Relaxed point defects in Cd4Al6O13 (I-43m)

Each is one defect in a periodic cell, named by the atoms that it adds and removes. Nearby atoms may have rearranged, and its site needn't be the most stable one. Unless it was free, the lattice is the bulk crystal's, which may come from another functional.

Al in place of one O atom (Al25Cd16O51, charge +2, atomic moments summing to 0.5 μB), loosely relaxed in r2SCAN:
92
Lattice="-8.6657 -8.6657 0 -8.6657 0 -8.6657 0 -8.6657 -8.6657" pbc="T T T"
Cd -15.688 -15.718 -15.723
Cd -10.312 -10.274 -15.727
Cd -11.7 -14.3 -14.29
Cd -14.301 -11.701 -14.289
O -9.788 -9.794 -13.778
O -7.549 -7.55 -13.779
O -13 -13.002 -13.01
Al -8.627 -10.844 -12.979
Al -6.497 -8.709 -12.979
Al -10.837 -8.631 -12.98
Al -8.707 -6.497 -12.979
O -7.452 -9.887 -12.135
O -9.883 -7.453 -12.134
O -9.514 -11.827 -11.853
O -11.817 -9.519 -11.854
O -5.517 -7.82 -11.854
O -7.821 -5.514 -11.853
Cd -14.291 -14.289 -11.697
Cd -11.71 -11.714 -11.697
Al -8.642 -12.962 -10.858
Al -4.387 -8.698 -10.86
Al -12.948 -8.644 -10.86
Al -8.688 -4.374 -10.859
Cd -10.271 -15.76 -10.144
Cd -15.74 -10.231 -10.14
O -7.46 -12.134 -9.886
Cd -7.411 -9.941 -9.94
O -5.216 -9.893 -9.903
O -12.12 -7.449 -9.902
Cd -9.926 -7.393 -9.939
O -9.867 -5.2 -9.881
O -7.486 -3.601 -9.856
O -9.839 -13.736 -9.848
O -13.706 -9.842 -9.844
O -3.629 -7.505 -9.836
O -11.82 -11.832 -9.512
O -5.512 -5.509 -9.512
Al -6.494 -12.968 -8.709
Al -4.383 -10.847 -8.716
O -8.667 -8.667 -8.652
Al -12.952 -6.493 -8.716
Al -10.839 -4.367 -8.708
Al -10.842 -12.969 -8.639
Al -12.954 -10.852 -8.635
Al -4.382 -6.488 -8.632
Al -6.491 -4.368 -8.642
O -3.138 -5.536 -7.851
O -5.528 -3.141 -7.85
O -5.512 -11.832 -7.826
O -11.819 -5.509 -7.828
O -7.532 -13.758 -7.531
O -9.883 -12.135 -7.451
O -3.608 -9.796 -7.541
O -13.73 -7.543 -7.541
O -7.458 -5.2 -7.458
O -9.807 -3.574 -7.525
O -12.121 -9.904 -7.437
Cd -9.926 -9.942 -7.359
Cd -7.41 -7.392 -7.359
O -5.215 -7.432 -7.432
Al -8.705 -12.967 -6.485
Al -12.95 -8.714 -6.484
Al -4.384 -8.624 -6.484
Al -8.63 -4.37 -6.485
Cd -3.046 -5.629 -5.638
Cd -5.62 -3.045 -5.638
O -7.828 -11.827 -5.502
O -5.516 -9.509 -5.502
O -11.816 -7.829 -5.503
O -3.132 -7.847 -5.544
O -9.506 -5.511 -5.502
O -0.831 -5.538 -5.54
O -7.835 -3.136 -5.54
O -5.532 -0.827 -5.54
O -9.848 -9.853 -5.165
O -7.485 -7.485 -5.165
Al -8.681 -10.845 -4.338
Al -10.839 -8.685 -4.337
Al -6.495 -8.654 -4.338
Al -8.651 -6.492 -4.338
O -4.334 -4.337 -4.341
O -7.48 -9.858 -3.525
O -9.849 -7.485 -3.521
O -5.517 -7.841 -3.139
O -7.831 -5.522 -3.138
O -0.837 -3.152 -3.141
O -3.151 -0.832 -3.138
Cd -5.622 -5.631 -3.048
Cd -3.044 -3.044 -3.048
O -5.53 -5.536 -0.824
O -3.138 -3.135 -0.824
Al -8.676 -8.674 -0.152

Al in place of one O atom (Al25Cd16O51, charge +4, atomic moments summing to 0.4 μB), relaxed in r2SCAN:
92
Lattice="-8.6657 -8.6657 0 -8.6657 0 -8.6657 0 -8.6657 -8.6657" pbc="T T T"
Cd -10.128 -10.128 -15.752
Cd -15.63 -15.632 -15.632
Cd -11.723 -14.296 -14.297
Cd -14.293 -11.725 -14.296
O -9.755 -9.761 -13.748
O -7.502 -7.493 -13.691
O -13.014 -13.017 -13.016
Al -6.473 -8.707 -12.95
Al -8.631 -10.833 -12.941
Al -10.823 -8.636 -12.939
Al -8.71 -6.464 -12.944
O -7.428 -9.883 -12.11
O -9.881 -7.427 -12.107
O -5.4 -7.845 -11.866
O -7.845 -5.395 -11.857
O -9.52 -11.809 -11.809
O -11.801 -9.523 -11.807
Cd -14.294 -14.296 -11.725
Cd -11.715 -11.718 -11.718
Al -8.63 -12.941 -10.834
Al -4.345 -8.674 -10.794
Al -12.935 -8.634 -10.834
Al -8.67 -4.337 -10.787
Cd -10.123 -15.754 -10.123
Cd -15.749 -10.118 -10.117
O -9.958 -5.137 -9.957
O -7.427 -12.111 -9.884
Cd -7.406 -9.931 -9.929
O -5.152 -9.943 -9.943
O -12.109 -7.426 -9.885
Cd -9.93 -7.398 -9.925
O -9.755 -13.748 -9.763
O -13.74 -9.765 -9.767
O -3.509 -7.538 -9.79
O -7.537 -3.503 -9.782
O -11.799 -11.805 -9.522
O -5.531 -5.531 -9.532
Al -6.475 -12.953 -8.706
Al -4.345 -10.798 -8.676
Al -12.953 -6.473 -8.71
Al -4.354 -6.482 -8.655
Al -6.481 -4.356 -8.651
Al -10.803 -4.338 -8.675
Al -10.822 -12.937 -8.636
Al -12.934 -10.831 -8.635
O -8.646 -8.642 -8.641
O -3.133 -5.509 -7.883
O -5.503 -3.142 -7.876
O -5.402 -11.867 -7.846
O -11.866 -5.403 -7.847
O -7.505 -13.692 -7.493
O -3.512 -9.79 -7.54
O -13.696 -7.509 -7.505
O -5.166 -7.462 -7.463
O -7.471 -5.174 -7.475
O -9.79 -3.513 -7.539
O -9.88 -12.105 -7.427
O -12.107 -9.885 -7.426
Cd -9.928 -9.925 -7.395
Cd -7.357 -7.364 -7.366
Al -8.711 -12.944 -6.463
Al -12.951 -8.712 -6.47
Al -4.356 -8.654 -6.484
Al -8.653 -4.36 -6.487
Cd -3.046 -5.726 -5.724
Cd -5.715 -3.041 -5.713
O -5.533 -9.531 -5.534
O -3.133 -7.884 -5.512
O -9.53 -5.539 -5.539
O -0.857 -5.478 -5.477
O -7.876 -3.144 -5.512
O -5.5 -0.847 -5.497
O -7.845 -11.856 -5.396
O -11.864 -7.847 -5.402
O -7.475 -7.478 -5.177
O -9.965 -9.964 -5.13
O -4.474 -4.481 -4.485
Al -6.482 -8.651 -4.358
Al -8.652 -6.486 -4.36
Al -8.669 -10.789 -4.334
Al -10.801 -8.672 -4.335
O -7.536 -9.781 -3.503
O -9.788 -7.537 -3.51
Cd -3.219 -3.318 -3.365
O -5.502 -7.873 -3.146
O -7.872 -5.509 -3.148
Cd -5.708 -5.708 -3.038
O -0.916 -2.875 -2.874
O -2.886 -0.916 -2.88
Al -1.762 -1.745 -1.738
O -2.889 -2.884 -0.916
O -5.505 -5.504 -0.844

Al in place of one Cd atom (Al25Cd15O52, charge +1), loosely relaxed in r2SCAN:
92
Lattice="-8.6657 -8.6657 0 -8.6657 0 -8.6657 0 -8.6657 -8.6657" pbc="T T T"
O -16.96 -16.97 -16.97
Cd -9.918 -9.92 -16.006
Al -15.884 -15.886 -15.889
Cd -11.689 -14.27 -14.271
Cd -14.266 -11.692 -14.269
O -7.458 -7.462 -14.076
O -9.85 -9.852 -13.84
Al -6.509 -8.651 -13.054
Al -8.648 -6.512 -13.054
O -12.978 -12.982 -12.983
Al -8.665 -10.828 -13.003
Al -10.826 -8.667 -13.003
O -7.516 -9.782 -12.19
O -9.779 -7.519 -12.19
O -5.527 -7.815 -11.869
O -7.811 -5.53 -11.868
O -9.481 -11.8 -11.802
O -11.798 -9.485 -11.803
Cd -14.265 -14.268 -11.693
Cd -11.685 -11.688 -11.689
Al -4.351 -8.667 -10.853
Al -8.665 -4.353 -10.854
Al -8.665 -13.002 -10.829
Al -13 -8.669 -10.83
Cd -7.389 -9.971 -9.972
Cd -9.97 -7.391 -9.972
Cd -9.91 -16.008 -9.911
O -9.852 -13.839 -9.856
Cd -16.007 -9.908 -9.908
O -13.836 -9.857 -9.858
O -3.474 -7.503 -9.859
O -7.503 -3.475 -9.858
O -7.516 -12.189 -9.784
O -5.183 -9.848 -9.849
O -12.187 -7.519 -9.784
O -9.846 -5.186 -9.849
O -11.799 -11.802 -9.486
O -5.51 -5.511 -9.507
Al -6.509 -13.052 -8.653
Al -10.826 -13.002 -8.669
Al -4.352 -10.853 -8.668
Al -13 -10.829 -8.67
O -8.672 -8.673 -8.673
Al -13.05 -6.513 -8.653
Al -4.327 -6.51 -8.677
Al -10.851 -4.355 -8.669
Al -6.509 -4.327 -8.678
O -5.529 -11.867 -7.816
O -11.863 -5.533 -7.817
O -3.146 -5.52 -7.84
O -5.518 -3.148 -7.84
O -7.459 -14.073 -7.464
O -9.779 -12.189 -7.521
O -3.477 -9.858 -7.503
O -12.187 -9.782 -7.522
O -14.072 -7.462 -7.463
O -5.165 -7.497 -7.498
O -7.495 -5.167 -7.498
O -9.857 -3.479 -7.503
Cd -9.97 -9.972 -7.391
Cd -7.373 -7.375 -7.374
Al -8.648 -13.052 -6.514
Al -13.049 -8.651 -6.514
Al -4.328 -8.676 -6.509
Al -8.674 -4.33 -6.51
Cd -3.062 -5.638 -5.639
O -0.845 -5.557 -5.558
Cd -5.636 -3.066 -5.639
O -5.553 -0.849 -5.558
O -7.812 -11.866 -5.533
O -5.511 -9.505 -5.512
O -11.863 -7.816 -5.533
O -3.146 -7.839 -5.521
O -9.502 -5.514 -5.514
O -7.837 -3.148 -5.522
O -9.844 -9.847 -5.186
O -7.496 -7.498 -5.166
Al -8.665 -10.854 -4.354
Al -10.851 -8.668 -4.354
Al -6.509 -8.678 -4.327
Al -8.675 -6.511 -4.328
O -4.341 -4.344 -4.344
O -7.503 -9.859 -3.475
O -9.857 -7.504 -3.476
O -0.846 -3.196 -3.197
O -3.19 -0.847 -3.194
O -5.518 -7.839 -3.149
Cd -5.637 -5.639 -3.068
O -7.837 -5.52 -3.149
Cd -3.043 -3.046 -3.045
O -5.551 -5.554 -0.851
O -3.188 -3.19 -0.847

One Cd vacancy (Al48Cd31O104, charge -2), relaxed in r2SCAN:
183
Lattice="8.6657 8.6657 -8.6657 8.6657 8.6657 8.6657 8.6657 -8.6657 -8.6657" pbc="T T T"
Cd 16.062 -1.267 -16.036
Al 15.168 0.011 -13.011
Al 17.349 2.178 -13.008
O 16.121 1.209 -12.17
O 14.174 -0.824 -11.831
O 18.134 3.182 -11.78
Al 13.005 0.022 -10.844
Al 17.307 4.364 -10.812
Cd 16.056 1.308 -9.984
O 9.874 -3.504 -9.876
Cd 9.972 -1.317 -9.942
O 12.172 -1.154 -9.857
O 9.874 5.146 -9.873
O 13.846 1.19 -9.845
O 16.139 3.509 -9.824
O 18.494 5.192 -9.824
O 14.236 -3.094 -9.529
O 11.82 3.134 -9.494
O 14.166 5.511 -9.491
Al 13.028 -2.143 -8.69
O 8.672 -0.012 -8.66
O 17.337 0.008 -8.68
Al 13.006 2.16 -8.655
Al 10.83 4.324 -8.67
Al 19.503 4.328 -8.686
Al 12.986 6.505 -8.656
Al 21.667 6.497 -8.667
Al 10.844 -4.342 -8.648
Al 15.154 4.342 -8.646
O 11.848 -3.114 -7.864
O 14.174 3.154 -7.81
O 11.817 5.496 -7.827
O 20.484 5.503 -7.839
O 13.857 -1.155 -7.503
O 12.162 1.172 -7.479
O 9.838 3.483 -7.494
O 18.517 3.497 -7.498
O 7.46 5.147 -7.459
O 16.153 5.181 -7.478
O 13.827 7.459 -7.46
O 22.477 7.459 -7.458
O 9.883 -5.061 -7.449
Cd 7.39 -1.316 -7.36
Cd 16.053 -1.276 -7.375
Cd 9.959 1.282 -7.373
Cd 16.014 7.392 -7.359
Al 8.683 -4.341 -6.489
Al 12.993 -0.017 -6.495
Al 8.662 4.324 -6.502
Al 17.343 4.34 -6.508
Al 12.991 8.686 -6.487
Al 21.654 8.663 -6.502
Cd 11.656 -3.108 -5.676
Cd 5.648 -5.62 -5.62
Cd 14.299 3.03 -5.604
Cd 11.711 5.649 -5.621
Cd 20.395 5.634 -5.639
O 9.468 -3.111 -5.486
O 11.815 -0.865 -5.518
O 14.169 0.829 -5.514
O 7.838 3.134 -5.513
O 16.504 3.154 -5.534
O 9.505 5.496 -5.515
O 18.19 5.507 -5.514
O 20.464 7.839 -5.513
O 14.222 9.466 -5.483
O 22.826 9.506 -5.516
O 7.798 -5.424 -5.425
O 11.906 7.8 -5.426
O 7.474 -1.153 -5.16
O 9.852 1.172 -5.17
O 7.457 7.458 -5.161
O 16.176 7.472 -5.159
O 18.501 9.852 -5.171
O 9.883 9.883 -5.061
Al 8.641 -2.142 -4.306
Al 6.488 0.023 -4.326
Al 10.837 -0.017 -4.339
Al 15.162 0.001 -4.33
Al 8.677 2.16 -4.327
Al 17.328 2.166 -4.343
O 13.002 4.324 -4.33
Al 8.677 6.504 -4.346
Al 17.354 6.487 -4.326
Al 15.189 8.639 -4.302
Al 10.843 8.684 -4.342
Al 19.49 8.678 -4.327
Al 17.313 10.838 -4.339
O 9.828 -1.155 -3.475
O 7.487 1.191 -3.486
O 16.125 1.209 -3.52
O 9.874 7.457 -3.504
O 18.521 7.487 -3.486
O 16.178 9.827 -3.474
O 5.5 -0.823 -3.158
O 14.163 -0.846 -3.169
O 11.818 0.829 -3.163
O 9.524 3.154 -3.159
O 18.171 3.151 -3.17
O 7.841 5.51 -3.166
O 16.507 5.5 -3.157
O 20.483 9.524 -3.158
O 18.159 11.82 -3.164
O 7.803 -3.095 -3.099
Cd 5.637 5.638 -3.07
O 14.236 7.802 -3.095
O 11.848 9.468 -3.113
Cd 11.654 11.654 -3.114
Cd 5.597 -3.028 -3.03
Cd 3.046 3.047 -3.018
Cd 11.729 3.03 -3.033
Cd 14.303 5.596 -3.029
Cd 20.36 11.729 -3.033
Al 4.32 0.012 -2.163
Al 13.002 0.001 -2.17
Al 8.688 4.341 -2.179
Al 17.342 4.321 -2.162
Al 17.331 13.003 -2.17
Al 13.028 8.641 -2.144
Cd 1.295 -1.269 -1.27
Cd 9.956 -1.277 -1.279
Cd 7.348 1.308 -1.276
Cd 16.063 1.297 -1.269
Cd 9.972 7.391 -1.317
Cd 16.054 9.958 -1.278
O 3.504 -1.207 -1.209
O 12.162 -1.175 -1.177
O 5.161 1.206 -1.207
O 13.812 1.209 -1.206
O 7.51 3.509 -1.194
O 16.123 3.505 -1.209
O 9.855 5.181 -1.179
O 12.172 7.474 -1.156
O 13.857 9.829 -1.156
O 16.154 12.164 -1.178
O 3.242 3.241 -0.867
O 11.815 11.815 -0.87
O 11.798 3.154 -0.828
O 14.173 5.5 -0.825
O 14.163 14.164 -0.849
O 8.652 0.008 0.006
Al 4.326 2.179 0.018
Al 12.989 2.165 -0.004
Al 10.824 4.34 0.011
Al 15.169 4.321 0.01
Al 6.523 4.365 -0.026
Al 13.005 6.488 0.021
Al 12.993 10.838 -0.02
Al 15.162 13.004 -0.001
O 5.556 3.183 0.8
O 14.161 3.152 0.84
O 14.168 11.82 0.827
O 11.818 5.508 0.857
O 3.609 1.227 1.226
O 12.148 1.173 1.172
O 9.835 3.497 1.186
O 7.511 5.193 1.161
O 16.122 5.163 1.207
O 13.845 7.488 1.188
O 12.162 9.854 1.169
Cd 9.947 1.293 1.292
Cd 9.959 9.96 1.28
Al 8.647 4.328 2.172
Al 13.005 8.678 2.158
Cd 5.551 2.986 2.986
Cd 14.299 11.73 3.028
O 7.796 3.15 3.149
Cd 11.694 5.634 3.063
O 11.819 7.839 3.132
O 9.494 5.503 3.153
O 14.173 9.525 3.152
O 7.489 7.49 3.496
O 9.838 9.84 3.481
O 4.323 4.322 4.321
O 12.988 4.338 4.337
Al 8.666 6.498 4.336
Al 10.831 8.664 4.322
O 13.003 13.003 4.322
O 9.874 7.461 5.145
O 7.818 5.499 5.497
O 11.818 9.507 5.494
Cd 5.611 5.613 5.61
O 8.35 8.351 8.35
